Relaxed surfaces of Ni14Nb2Ta2TiTe (I-4m2)

Miller indices refer to the conventional cell with roughly a = 3.6 Å, c = 80.5 Å. A slab's termination, or an adsorbate's site, needn't be the most stable one. Unless it was free, the lattice is the bulk crystal's, which may come from another functional.

A (001) slab (4 Nb, 28 Ni, 4 Ta, 2 Te and 2 Ti atoms), relaxed in r2SCAN:
40
Lattice="3.6162 0 0 0 3.6162 0 0 0 51.8961" pbc="T T F"
Te 0 0 7.45
Ni 0 1.808 9.315
Ti 1.808 0 9.464
Ni 0 0 11.194
Ni 1.808 1.808 11.163
Ni 1.808 0 13.026
Ta 0 1.808 13.014
Ni 0 0 14.867
Ni 1.808 1.808 14.863
Ta 1.808 0 16.708
Ni 0 1.808 16.703
Ni 0 0 18.549
Ni 1.808 1.808 18.549
Ni 1.808 0 20.4
Nb 0 1.808 20.403
Ni 1.808 1.808 22.25
Ni 0 0 22.25
Nb 1.808 0 24.099
Ni 0 1.808 24.1
Ni 0 0 25.948
Ni 1.808 1.808 25.948
Ni 1.808 0 27.796
Nb 0 1.808 27.797
Ni 0 0 29.646
Ni 1.808 1.808 29.646
Nb 1.808 0 31.493
Ni 0 1.808 31.497
Ni 0 0 33.347
Ni 1.808 1.808 33.347
Ni 1.808 0 35.193
Ta 0 1.808 35.188
Ni 0 0 37.029
Ni 1.808 1.808 37.033
Ta 1.808 0 38.882
Ni 0 1.808 38.87
Ni 0 0 40.702
Ni 1.808 1.808 40.733
Ti 0 1.808 42.432
Ni 1.808 0 42.581
Te 0 0 44.446
